Relaxed structures from a DFT study of interstitial W in B4C (Cm)

They can include metastable forms and reference structures, such as a clean host or a free molecule. Learned potentials proposed many of the starting structures, and made any amorphous part.

A periodic cell (B96C24W, charge +3, net moment 1 μB), relaxed in HSE06:
121
Lattice="-4.8622 0 8.8409 -8.7521 -5.594 -0.0004 8.7521 -5.594 0.0004" pbc="T T T"
B 0.906 -9.724 0.512
B -3.506 -6.96 0.523
B 0.889 -7.046 0.513
B 5.337 -6.939 0.483
B -3.403 -4.244 0.49
B 0.905 -4.204 0.539
B 5.253 -4.222 0.508
B 0.904 -1.383 0.539
W -1.297 -2.734 0.573
B -1.986 -9.268 1.324
B -1.995 -7.491 1.338
B 2.387 -6.504 1.317
B -6.355 -4.693 1.323
B 2.41 -4.705 1.339
B -0.537 -10.208 1.412
B -4.937 -7.494 1.436
B 3.782 -7.516 1.414
B -6.348 -6.496 1.354
B -0.544 -6.544 1.426
B -4.946 -3.701 1.423
B 3.818 -3.71 1.431
B -0.473 -4.79 1.5
B -0.476 -0.759 1.504
B -2.028 -4.148 1.682
B -2.068 -1.286 1.773
B -3.411 -9.798 2.254
B 0.976 -9.745 2.266
B -7.761 -6.994 2.307
B -3.429 -6.987 2.273
B 0.974 -7.027 2.265
B 5.174 -6.981 2.319
B -3.506 -4.291 2.33
B 1.004 -4.19 2.304
B -2.542 -8.389 2.789
B -6.889 -5.573 2.789
B 1.881 -5.612 2.784
B -2.475 -2.801 2.775
B -4.343 -8.401 2.913
B 0.091 -5.619 2.949
B -4.387 -2.833 2.892
B -8.663 -5.558 2.955
C 1.096 -8.387 3.075
C -3.323 -5.657 3.141
C 5.568 -5.569 3.06
C 1.077 -2.796 3.093
B 4.191 -5.61 3.474
B -0.25 -8.386 3.57
B -4.65 -5.659 3.629
B -0.233 -2.806 3.679
C 2.86 -5.591 4.038
C -1.593 -8.392 4.071
C -5.993 -5.602 4.087
C -1.602 -2.798 4.105
C -5.072 -8.396 4.396
B 1.968 -8.39 4.374
B -11.151 -5.596 4.425
C -9.43 -5.589 4.411
B -2.422 -5.605 4.426
C -0.694 -5.598 4.402
C -5.068 -2.811 4.379
B 1.957 -2.805 4.418
B -1.552 -9.746 4.936
B -5.943 -6.962 4.946
B -1.554 -7.036 4.936
B 2.86 -6.948 4.884
B -5.922 -4.241 4.908
B 2.837 -4.242 4.925
B -1.565 -4.164 4.954
B -1.552 -1.439 4.958
B -0.054 -6.489 5.745
B -4.428 -3.721 5.75
B -4.418 -1.895 5.738
B -3.004 -10.281 5.832
B -4.426 -9.292 5.758
B -7.381 -7.491 5.849
B -4.428 -7.494 5.759
B 1.392 -7.437 5.752
B -8.802 -6.503 5.772
B -3.001 -6.505 5.848
B -8.804 -4.698 5.751
B -0.056 -4.694 5.763
B -7.373 -3.724 5.768
B 1.376 -3.717 5.84
B -2.999 -0.905 5.844
B -3.002 -4.697 5.852
B 2.895 -6.935 6.627
B -5.872 -4.244 6.643
B -1.493 -9.771 6.672
B -5.867 -6.972 6.687
B -1.487 -7.016 6.675
B -1.501 -4.173 6.7
B 2.888 -4.222 6.678
B -1.498 -1.423 6.701
B -6.873 -2.777 7.136
B -5.008 -8.392 7.205
B -9.365 -5.59 7.208
B -0.615 -5.596 7.205
B -5.006 -2.795 7.158
B -6.793 -8.395 7.316
B -11.159 -5.59 7.307
B -2.405 -5.603 7.312
C -1.45 -8.396 7.471
C -5.732 -5.586 7.515
C 3.029 -5.601 7.511
C -1.413 -2.798 7.539
B -2.792 -8.381 7.918
B 1.666 -5.528 7.941
B -7.089 -5.66 7.953
B -2.761 -2.797 8.023
C -7.816 -2.773 8.434
C -4.082 -8.385 8.501
C -8.415 -5.605 8.495
C 0.339 -5.577 8.49
C -4.118 -2.79 8.534
B -0.571 -8.407 8.747
B -4.838 -11.129 8.82
C -7.517 -8.388 8.804
C -11.877 -5.571 8.801
B -4.845 -5.636 8.825
C -3.127 -5.614 8.8
B -0.499 -2.798 8.838

A periodic cell (B96C24W, charge +2), relaxed in HSE06:
121
Lattice="-4.8622 0 8.8409 -8.7521 -5.594 -0.0004 8.7521 -5.594 0.0004" pbc="T T T"
B 4.369 -2.798 0.002
B 0.904 -9.73 0.514
B 0.904 -7.051 0.513
B -3.5 -6.96 0.522
B 5.364 -6.943 0.488
B -3.384 -4.242 0.485
B 0.909 -4.207 0.535
B 5.253 -4.229 0.522
W -1.294 -2.801 0.52
B 0.911 -1.386 0.534
B -1.993 -9.286 1.341
B -1.993 -7.501 1.338
B -6.342 -6.487 1.347
B 2.407 -6.509 1.329
B -6.344 -4.682 1.327
B 2.411 -4.705 1.346
B -0.536 -10.224 1.417
B -4.934 -7.484 1.432
B 3.828 -7.498 1.424
B -0.537 -6.554 1.419
B -4.927 -3.686 1.425
B 3.818 -3.701 1.435
B -0.476 -4.807 1.494
B -0.475 -0.781 1.495
B -2.03 -4.172 1.674
B -2.026 -1.421 1.67
B 0.977 -9.748 2.263
B -7.757 -6.992 2.296
B -3.426 -6.983 2.273
B 0.975 -7.031 2.262
B 5.261 -6.903 2.336
B -3.496 -4.283 2.336
B 0.995 -4.193 2.298
B 5.326 -4.205 2.272
B -2.548 -8.391 2.789
B -6.892 -5.572 2.785
B 1.86 -5.614 2.784
B -2.455 -2.793 2.754
B -4.35 -8.391 2.905
B -8.669 -5.561 2.939
B 0.082 -5.624 2.938
B -4.355 -2.794 2.875
C 1.091 -8.389 3.073
C -3.324 -5.658 3.15
C 1.078 -2.796 3.089
C 5.424 -5.527 3.152
B -0.255 -8.39 3.568
B -4.653 -5.653 3.616
B 4.094 -5.537 3.616
B -0.236 -2.796 3.659
C -1.597 -8.391 4.073
C -5.994 -5.605 4.081
C 2.756 -5.584 4.082
C -1.596 -2.798 4.102
C -5.081 -8.391 4.397
B -11.174 -5.585 4.428
C -9.448 -5.589 4.398
B -2.421 -5.605 4.428
C -0.693 -5.599 4.4
B -6.78 -2.799 4.364
C -5.062 -2.796 4.361
B 1.947 -2.798 4.422
B -1.556 -9.747 4.939
B -5.948 -6.957 4.947
B -1.555 -7.035 4.938
B 2.841 -6.951 4.893
B -5.91 -4.238 4.892
B -1.56 -4.163 4.95
B 2.805 -4.231 4.947
B -1.559 -1.432 4.949
B -0.054 -6.492 5.745
B -8.805 -4.7 5.744
B -4.422 -3.712 5.734
B -4.42 -1.887 5.732
B -3 -10.278 5.85
B -4.433 -9.293 5.763
B -4.433 -7.494 5.759
B 1.387 -7.452 5.753
B -8.809 -6.497 5.766
B -2.997 -4.693 5.849
B -0.055 -4.696 5.763
B -7.366 -3.735 5.751
B -7.387 -7.483 5.852
B -3.002 -6.502 5.85
B 1.364 -3.703 5.855
B -2.998 -0.899 5.851
B 2.89 -6.944 6.629
B -5.862 -4.244 6.628
B -1.488 -9.766 6.678
B -5.871 -6.97 6.689
B -1.488 -7.015 6.677
B -1.494 -4.173 6.697
B 2.88 -4.218 6.689
B -1.496 -1.42 6.697
B -6.875 -2.797 7.117
B -4.995 -2.797 7.143
B -5.012 -8.391 7.208
B -9.361 -5.59 7.205
B -0.609 -5.597 7.206
B -6.798 -8.391 7.325
B -11.151 -5.586 7.314
B -2.4 -5.601 7.313
C -1.451 -8.39 7.477
C -5.722 -5.583 7.511
C 3.03 -5.605 7.511
C -1.397 -2.797 7.535
B -2.789 -8.388 7.929
B -7.078 -5.65 7.959
B 1.673 -5.541 7.961
B -2.745 -2.797 8.015
C -7.818 -2.799 8.402
C -4.083 -8.391 8.501
C -8.407 -5.611 8.488
C 0.342 -5.577 8.489
C -4.098 -2.796 8.518
B -4.833 -11.141 8.823
C -7.516 -8.391 8.813
B -0.558 -8.391 8.752
C -11.867 -5.57 8.804
B -4.834 -5.642 8.823
C -3.116 -5.617 8.804

A periodic cell (B96C24W, charge +1, net moment 1 μB), relaxed in HSE06:
121
Lattice="-4.8622 0 8.8409 -8.7521 -5.594 -0.0004 8.7521 -5.594 0.0004" pbc="T T T"
B -4.37 -8.384 0.01
B 0.011 -5.602 0.011
B 5.282 -6.936 0.449
B 0.875 -9.75 0.517
B 0.88 -7.033 0.528
B -3.503 -6.95 0.532
B -3.522 -4.227 0.477
B 0.883 -4.157 0.531
B 5.26 -4.221 0.524
B 0.887 -1.419 0.534
B -1.995 -9.287 1.344
B -1.992 -7.489 1.346
B 3.809 -7.414 1.288
B 2.377 -6.473 1.329
B -6.377 -4.694 1.329
B 2.386 -4.685 1.347
B -4.964 -3.684 1.347
B -1.988 -3.689 1.282
B -1.985 -1.868 1.282
B -0.571 -10.276 1.416
B -4.941 -7.473 1.442
B -6.365 -6.487 1.353
B -0.562 -6.499 1.439
B -0.563 -4.683 1.424
B 3.812 -3.695 1.434
B -0.563 -0.892 1.413
B 5.334 -6.917 2.184
B -3.415 -4.232 2.176
B 0.94 -9.765 2.263
B -3.421 -6.959 2.279
B 0.955 -7.015 2.272
B 0.947 -4.167 2.275
B 5.318 -4.206 2.272
B 0.94 -1.414 2.27
B -2.499 -2.748 2.673
B -4.567 -2.596 2.708
B -2.558 -8.386 2.79
B -6.943 -5.593 2.796
B 1.827 -5.584 2.789
B -4.353 -8.375 2.907
B -8.734 -5.593 2.887
B 0.037 -5.599 2.902
C 1.035 -8.389 3.082
C -3.31 -5.585 3.094
C 5.435 -5.597 3.078
C 1.082 -2.788 3.102
B -0.304 -8.418 3.546
B -0.267 -2.844 3.538
B 4.09 -5.569 3.574
B -4.658 -5.353 3.701
C -1.623 -8.416 4.089
C -6.043 -5.618 4.092
C 2.751 -5.544 4.089
C -1.603 -2.806 4.074
C -5.256 -2.533 4.117
B -6.803 -8.383 4.428
C -5.073 -8.379 4.399
B 1.897 -8.381 4.409
B -2.378 -5.667 4.429
C -9.453 -5.607 4.382
C -0.671 -5.621 4.407
W -3.614 -3.659 4.388
B -2.443 -0.019 4.404
B -1.563 -9.78 4.932
B -5.937 -6.953 4.942
B 2.761 -6.908 4.923
B 2.824 -4.205 4.946
B -1.534 -1.425 4.936
B -1.526 -7.08 4.957
B -5.902 -4.279 4.965
B -1.455 -4.215 4.992
B -8.796 -4.715 5.744
B -3.004 -10.296 5.842
B -4.42 -9.291 5.761
B -4.422 -7.5 5.761
B 1.382 -7.482 5.848
B -8.792 -6.508 5.763
B -0.026 -6.519 5.778
B 0.01 -4.721 5.787
B -7.363 -3.714 5.837
B -4.423 -1.961 5.758
B -3.004 -0.924 5.849
B -7.368 -7.491 5.863
B -2.956 -6.573 5.876
B 1.4 -3.703 5.866
B -2.909 -4.819 6.045
B -4.441 -3.875 6.168
B -1.447 -7.054 6.697
B -5.857 -6.979 6.696
B -10.234 -4.197 6.669
B -1.401 -4.204 6.745
B 2.911 -4.22 6.69
B -5.817 -1.381 6.668
B -1.484 -1.441 6.685
B -5.948 -4.236 6.799
B -4.975 -8.393 7.212
B -9.367 -5.61 7.197
B -0.55 -5.621 7.222
B -6.771 -8.398 7.334
B -11.16 -5.606 7.318
B -6.806 -2.787 7.328
B -5.055 -2.807 7.319
B -2.342 -5.646 7.395
C -1.344 -8.423 7.481
C 3.066 -5.606 7.49
C -1.353 -2.812 7.525
C -5.748 -5.639 7.565
B -2.687 -8.413 7.977
B -7.092 -5.635 8.017
B 1.727 -5.57 7.965
B -2.695 -2.782 8.027
C -4.023 -8.386 8.499
C -8.439 -5.596 8.494
C 0.394 -5.568 8.485
C -4.038 -2.783 8.536
C -7.503 -8.386 8.822
B -0.474 -8.385 8.775
B -13.599 -5.591 8.827
C -11.879 -5.593 8.814
C -3.122 -5.596 8.835
C -7.518 -2.776 8.778

A periodic cell (B96C24W), relaxed in HSE06:
121
Lattice="-4.8622 0 8.8409 -8.7521 -5.594 -0.0004 8.7521 -5.594 0.0004" pbc="T T T"
B -4.372 -8.384 0.008
B 0.01 -5.6 0.011
B 5.289 -6.936 0.448
B 0.875 -9.75 0.515
B -3.503 -6.95 0.531
B 0.88 -7.032 0.527
B -3.516 -4.225 0.484
B 0.88 -4.156 0.532
B 5.262 -4.222 0.521
B 0.888 -1.418 0.536
B -1.996 -9.286 1.344
B -1.995 -7.487 1.345
B 3.81 -7.418 1.289
B 2.377 -6.474 1.33
B -6.374 -4.689 1.324
B 2.384 -4.685 1.347
B -4.967 -3.676 1.342
B -1.997 -3.683 1.288
B -1.985 -1.874 1.289
B -0.57 -10.275 1.415
B -4.941 -7.473 1.439
B -6.363 -6.483 1.352
B -0.562 -6.498 1.438
B -0.569 -4.68 1.424
B 3.812 -3.695 1.432
B -0.563 -0.893 1.415
B 5.327 -6.914 2.172
B -3.432 -4.236 2.188
B 0.942 -9.763 2.261
B -3.425 -6.955 2.279
B 0.953 -7.013 2.273
B 0.944 -4.165 2.276
B 5.318 -4.205 2.271
B 0.946 -1.41 2.271
B -2.522 -2.736 2.689
B -4.555 -2.604 2.701
B -2.559 -8.384 2.787
B -6.934 -5.589 2.798
B 1.823 -5.582 2.789
B -4.353 -8.374 2.905
B -8.73 -5.591 2.886
B 0.03 -5.597 2.906
C 1.036 -8.387 3.082
C -3.312 -5.593 3.09
C 5.432 -5.593 3.074
C 1.081 -2.784 3.102
B -0.299 -8.414 3.556
B 4.086 -5.585 3.568
B -0.266 -2.838 3.554
B -4.642 -5.33 3.749
C -1.622 -8.415 4.086
C -6.043 -5.618 4.097
C 2.749 -5.541 4.087
C -1.6 -2.798 4.072
C -5.237 -2.526 4.118
B -6.801 -8.381 4.427
C -5.071 -8.379 4.4
B 1.908 -8.383 4.408
B -2.401 -5.671 4.433
C -9.453 -5.606 4.38
C -0.679 -5.619 4.41
W -3.614 -3.677 4.392
B -2.445 -0.021 4.401
B -1.563 -9.781 4.93
B -5.936 -6.948 4.943
B 2.768 -6.908 4.921
B 2.822 -4.205 4.944
B -1.536 -1.426 4.933
B -1.523 -7.074 4.955
B -5.9 -4.274 4.967
B -1.477 -4.2 4.997
B -8.794 -4.714 5.742
B -3.005 -10.299 5.84
B -4.423 -9.294 5.76
B -4.419 -7.504 5.765
B 1.385 -7.481 5.844
B -8.793 -6.508 5.762
B -0.023 -6.522 5.78
B 0.001 -4.723 5.783
B -7.36 -3.71 5.836
B -4.426 -1.968 5.755
B -3.007 -0.929 5.846
B -7.366 -7.491 5.864
B -2.949 -6.588 5.888
B 1.396 -3.703 5.863
B -2.925 -4.834 6.055
B -4.423 -3.864 6.173
B -1.444 -7.063 6.692
B -5.856 -6.98 6.698
B -10.233 -4.2 6.667
B -1.401 -4.218 6.749
B 2.908 -4.221 6.689
B -5.815 -1.381 6.663
B -1.484 -1.443 6.683
B -5.942 -4.236 6.79
B -4.975 -8.395 7.212
B -9.367 -5.611 7.196
B -0.542 -5.622 7.217
B -6.773 -8.4 7.332
B -11.161 -5.608 7.315
B -6.802 -2.787 7.329
B -5.054 -2.802 7.316
B -2.343 -5.648 7.39
C -1.333 -8.428 7.477
C 3.067 -5.605 7.489
C -1.355 -2.815 7.524
C -5.751 -5.64 7.567
B -2.678 -8.408 7.971
B -7.092 -5.62 8.022
B 1.723 -5.59 7.954
B -2.7 -2.794 8.014
C -4.016 -8.386 8.495
C -8.441 -5.595 8.493
C 0.397 -5.569 8.483
C -4.038 -2.78 8.539
C -7.505 -8.387 8.82
B -0.47 -8.391 8.773
B -13.602 -5.591 8.827
C -11.88 -5.592 8.813
C -3.121 -5.596 8.835
C -7.519 -2.772 8.775

A periodic cell (B96C24W, charge -1, net moment 1 μB), relaxed in HSE06:
121
Lattice="-4.8622 0 8.8409 -8.7521 -5.594 -0.0004 8.7521 -5.594 0.0004" pbc="T T T"
B -4.381 -8.388 0.017
B 0.013 -5.609 0.018
B 5.312 -6.929 0.411
B 0.888 -9.745 0.529
B -3.512 -6.951 0.537
B 0.89 -7.034 0.536
B -3.508 -4.221 0.463
B 0.882 -4.16 0.538
B 5.249 -4.228 0.536
B 0.898 -1.413 0.54
B -1.953 -1.876 1.242
B 3.832 -7.412 1.26
B 2.391 -6.467 1.333
B -6.36 -4.686 1.344
B -4.948 -3.664 1.333
B -1.982 -3.685 1.271
B -0.567 -10.268 1.425
B -2.016 -9.298 1.364
B -4.946 -7.479 1.448
B -2.007 -7.493 1.357
B -6.359 -6.482 1.364
B -0.56 -6.511 1.446
B -0.564 -4.69 1.422
B 2.384 -4.685 1.358
B 3.805 -3.699 1.446
B -0.547 -0.89 1.407
B 5.404 -6.881 2.114
B -3.401 -4.242 2.155
B 0.953 -9.761 2.278
B -3.45 -6.956 2.294
B 0.964 -7.015 2.282
B 0.942 -4.17 2.279
B 5.281 -4.241 2.312
B 0.947 -1.413 2.275
B -4.424 -2.566 2.646
B -2.517 -2.721 2.657
B -2.565 -8.395 2.794
B -6.941 -5.6 2.82
B 1.831 -5.577 2.813
B -4.362 -8.39 2.921
B -8.735 -5.589 2.887
B 0.03 -5.6 2.902
C 1.109 -8.387 3.109
C -3.363 -5.568 3.091
C 5.349 -5.632 3.087
C 1.073 -2.789 3.107
B -0.23 -8.406 3.597
B -0.273 -2.811 3.569
B 4.006 -6.117 3.667
B -4.735 -5.296 3.742
C -1.591 -8.408 4.069
C -6.085 -5.695 4.139
C 2.716 -5.5 4.123
C -1.613 -2.769 4.058
C -5.01 -2.109 4.083
W -3.656 -3.675 4.346
C -5.08 -8.394 4.415
B -2.429 -5.658 4.415
C -9.465 -5.602 4.374
C -0.695 -5.606 4.396
B 6.267 -5.62 4.388
B -6.666 -2.775 4.373
B 1.932 -2.803 4.445
B -1.568 -9.781 4.915
B -1.545 -7.062 4.941
B 2.82 -4.199 4.937
B -1.544 -1.41 4.935
B -5.952 -6.999 4.958
B 2.685 -6.818 4.971
B -5.875 -4.355 4.998
B -1.524 -4.175 4.966
B -8.787 -4.707 5.717
B -3.006 -10.291 5.84
B -4.43 -9.299 5.767
B -4.432 -7.515 5.774
B -8.793 -6.506 5.76
B -0.036 -6.521 5.765
B -0.023 -4.721 5.769
B -7.331 -3.713 5.804
B -4.381 -1.965 5.765
B -7.378 -7.506 5.88
B 1.371 -7.514 5.85
B -2.974 -6.575 5.877
B 1.384 -3.712 5.872
B -2.994 -0.912 5.881
B -2.973 -4.808 6.046
B -4.464 -3.856 6.15
B -1.473 -9.784 6.652
B -5.866 -6.997 6.711
B -1.463 -7.049 6.679
B -1.424 -4.204 6.727
B 2.901 -4.227 6.694
B -5.825 -1.382 6.676
B -1.475 -1.431 6.686
B -5.96 -4.266 6.789
B -4.984 -8.404 7.224
B -9.355 -5.6 7.188
B -0.563 -5.613 7.2
B -6.784 -8.41 7.348
B -11.144 -5.591 7.32
B -6.789 -2.797 7.318
B -5.046 -2.817 7.317
B -2.361 -5.636 7.377
C -1.334 -8.418 7.46
C 3.073 -5.607 7.506
C -1.362 -2.809 7.525
C -5.746 -5.662 7.579
B 1.721 -5.578 7.937
B -2.678 -8.403 7.957
B -7.089 -5.606 8.007
B -2.711 -2.795 8.007
C -4.009 -8.387 8.501
C -8.437 -5.598 8.489
C 0.389 -5.554 8.457
C -4.041 -2.778 8.551
C -7.507 -2.774 8.749
C -7.515 -8.391 8.835
B -0.465 -8.386 8.754
B -13.587 -5.584 8.833
C -11.863 -5.585 8.823
C -3.122 -5.592 8.836

A periodic cell (B96C24W, charge -2), relaxed in HSE06:
121
Lattice="-4.8622 0 8.8409 -8.7521 -5.594 -0.0004 8.7521 -5.594 0.0004" pbc="T T T"
B -4.376 -2.798 0.005
B 0.843 -9.721 0.504
B 0.847 -7.058 0.504
B 5.25 -6.96 0.521
B -3.46 -6.938 0.534
B -3.501 -4.227 0.52
B 0.808 -4.191 0.494
B 5.285 -4.25 0.538
B 0.809 -1.404 0.497
B -1.965 -9.263 1.318
B -1.963 -7.517 1.315
B -2.004 -3.697 1.324
B -2.003 -1.9 1.322
B -0.589 -10.244 1.417
B 2.323 -6.616 1.378
B -0.588 -6.534 1.419
B -6.373 -6.25 1.357
B 2.378 -4.934 1.355
B -0.598 -4.71 1.416
B -6.432 -4.571 1.375
W 2.457 -2.792 1.383
B -0.599 -0.88 1.418
B 3.812 -7.496 1.451
B -4.942 -3.686 1.453
B -4.837 -6.946 1.713
B 3.912 -4.242 1.723
B 0.877 -9.718 2.279
B 0.88 -7.061 2.278
B -7.853 -6.952 2.292
B 5.339 -6.959 2.278
B -3.262 -6.869 2.28
B 5.491 -4.315 2.282
B -3.414 -4.224 2.276
B 0.9 -4.234 2.292
B -2.566 -8.39 2.772
B 1.741 -5.682 2.843
B -7.01 -5.503 2.841
B -2.551 -2.796 2.783
B -4.434 -8.393 2.868
B -8.769 -5.552 2.909
B -0.019 -5.635 2.908
B -4.329 -2.795 2.909
C 1.053 -8.389 3.137
B -4.674 -5.814 3.081
C -3.201 -5.555 3.117
C 5.549 -5.627 3.121
B 4.074 -5.371 3.088
C 1.073 -2.797 3.127
B -0.297 -8.39 3.582
B -0.271 -2.798 3.578
C -5.912 -5.589 3.994
C 2.835 -5.601 3.999
C -1.639 -8.392 4.08
C -1.606 -2.796 4.081
B -6.793 -8.392 4.442
C -5.065 -8.389 4.407
C -9.461 -5.569 4.401
B -2.434 -5.575 4.441
C -0.709 -5.617 4.4
B -6.762 -2.798 4.413
C -5.042 -2.796 4.389
B -2.434 -0.021 4.442
B -1.563 -9.75 4.945
B -1.561 -7.033 4.942
B -5.921 -6.927 4.9
B 2.882 -6.929 4.902
B -5.866 -4.259 4.899
B 2.831 -4.261 4.901
B -1.539 -4.171 4.944
B -1.542 -1.424 4.944
B -8.793 -6.466 5.744
B -0.037 -4.726 5.742
B -4.435 -9.295 5.757
B -7.375 -7.468 5.827
B -4.434 -7.491 5.753
B 1.419 -7.482 5.828
B -0.036 -6.518 5.755
B -8.789 -4.675 5.751
B -7.333 -3.706 5.828
B -4.394 -3.699 5.76
B 1.377 -3.715 5.832
B -4.394 -1.901 5.754
B -3.001 -10.28 5.852
B -3.001 -6.5 5.853
B -2.982 -4.686 5.86
B -2.985 -0.905 5.862
B -1.48 -9.762 6.689
B -5.875 -6.964 6.668
B -1.48 -7.02 6.687
B 2.924 -6.969 6.673
B -5.829 -4.22 6.672
B -1.451 -4.173 6.665
B 2.878 -4.223 6.669
B -1.454 -1.42 6.663
B -5.019 -8.39 7.19
B -9.353 -5.583 7.198
B -0.599 -5.604 7.198
B -4.933 -2.797 7.206
B -6.824 -8.39 7.306
B -11.155 -5.583 7.319
B -2.403 -5.603 7.32
B -6.75 -2.798 7.304
C -1.251 -2.795 7.363
C -1.363 -8.391 7.527
C -5.736 -5.599 7.502
C 3.015 -5.59 7.503
B -2.722 -8.389 7.961
B -7.072 -5.597 8.009
B 1.68 -5.596 8.009
B -2.441 -2.789 8.229
C -4.066 -8.389 8.467
C -8.413 -5.573 8.492
C 0.34 -5.612 8.494
C -3.976 -2.796 8.499
B -4.889 -11.158 8.833
C -7.596 -8.39 8.813
C -3.165 -5.669 8.8
B -4.888 -5.625 8.832
C -11.917 -5.515 8.8
C -7.505 -2.796 8.8
B -0.556 -2.797 8.76

A periodic cell (B96C24W, charge -3, net moment 1 μB), relaxed in HSE06:
121
Lattice="-4.8622 0 8.8409 -8.7521 -5.594 -0.0004 8.7521 -5.594 0.0004" pbc="T T T"
B -4.368 -8.393 0.013
B 4.106 -8.472 0.108
B 0.847 -9.772 0.548
B -3.499 -6.976 0.529
B 0.881 -7.021 0.526
B 5.153 -6.955 0.457
B 0.866 -4.163 0.526
B 5.246 -4.225 0.516
B 0.878 -1.426 0.547
B -3.656 -4.346 0.627
B -1.994 -9.301 1.349
B -1.983 -7.504 1.349
B 2.375 -4.688 1.349
B -0.584 -10.295 1.442
B -6.373 -6.501 1.38
B -0.563 -6.51 1.431
B 2.368 -6.476 1.357
B -6.422 -4.725 1.403
B -0.593 -4.715 1.433
B -2.067 -3.813 1.365
B 3.815 -3.701 1.445
B -1.926 -1.939 1.378
B -4.934 -7.495 1.456
B 3.77 -7.496 1.455
B -5.04 -3.77 1.532
B -0.554 -0.907 1.506
B 0.932 -7.012 2.245
B 5.304 -7.004 2.243
B 0.921 -9.752 2.294
B -3.414 -7.002 2.29
B -3.473 -4.284 2.299
B 0.927 -4.171 2.272
B 5.335 -4.228 2.271
B 0.951 -1.419 2.298
B -2.572 -2.842 2.748
B -2.479 -8.408 2.809
B -6.95 -5.596 2.824
B 1.802 -5.586 2.783
B -4.324 -8.411 2.922
B -8.739 -5.591 2.918
B 0.022 -5.612 2.899
B -4.373 -2.827 2.902
C 1.105 -8.336 3.002
C -3.305 -5.655 3.139
C 5.428 -5.622 3.076
C 1.07 -2.798 3.115
B 4.084 -5.608 3.531
B -0.297 -2.823 3.521
B -4.649 -5.571 3.596
B 0.018 -8.651 3.983
C -1.518 -8.451 4.098
C -5.993 -5.587 4.102
C 2.756 -5.574 4.066
C -1.629 -2.836 4.054
B 2.023 -8.352 4.261
B -6.804 -8.391 4.434
C -5.071 -8.397 4.409
C -9.516 -5.662 4.368
B -2.408 -5.638 4.424
C -0.691 -5.604 4.398
C -5.019 -2.804 4.374
B -2.473 -0.045 4.392
B -1.696 -9.779 4.926
B -1.515 -7.078 4.944
B 2.836 -6.954 4.902
B -1.567 -4.182 4.932
B -1.561 -1.473 4.907
B -5.925 -6.953 4.963
B -6.004 -4.212 4.964
B 2.81 -4.231 4.958
B -7.709 -3.618 5.33
B -8.912 -4.756 5.629
B -8.822 -6.539 5.747
B -4.445 -3.729 5.736
B -4.353 -1.906 5.674
B -3.07 -10.352 5.83
B -4.458 -9.314 5.78
B -4.421 -7.509 5.772
B 1.409 -7.494 5.837
B -2.985 -6.525 5.847
B -0.019 -6.464 5.776
B -3.011 -4.724 5.831
B -0.053 -4.685 5.761
B -2.988 -0.952 5.802
B -7.367 -7.482 5.862
B 1.375 -3.696 5.866
B -1.567 -9.829 6.645
B 3.115 -6.867 6.602
B -5.843 -6.954 6.718
B -1.485 -7.001 6.685
B -1.495 -4.186 6.682
B 2.869 -4.22 6.727
B -1.503 -1.462 6.665
B -5.814 -4.182 6.807
B -4.765 -2.753 7.134
B -4.977 -8.396 7.22
B -9.394 -5.658 7.202
B -0.592 -5.579 7.226
B -6.782 -8.386 7.338
B -11.191 -5.638 7.316
B -2.407 -5.601 7.32
C -1.431 -8.422 7.429
B -6.375 -2.515 7.429
C -5.686 -5.604 7.531
C 2.994 -5.572 7.508
W -8.082 -3.517 7.468
C -1.329 -2.815 7.504
B -7.076 -5.257 7.955
B -2.646 -2.796 8.028
B -2.667 -8.435 8.11
B 1.678 -6.05 8.134
C -4.041 -8.403 8.529
C -8.457 -5.666 8.5
C 0.294 -5.541 8.531
C -3.97 -2.784 8.54
C -7.064 -1.949 8.662
C -7.499 -8.391 8.833
C -11.895 -5.614 8.839
B -4.859 -5.608 8.84
C -3.125 -5.587 8.823
B 3.865 -5.604 8.839
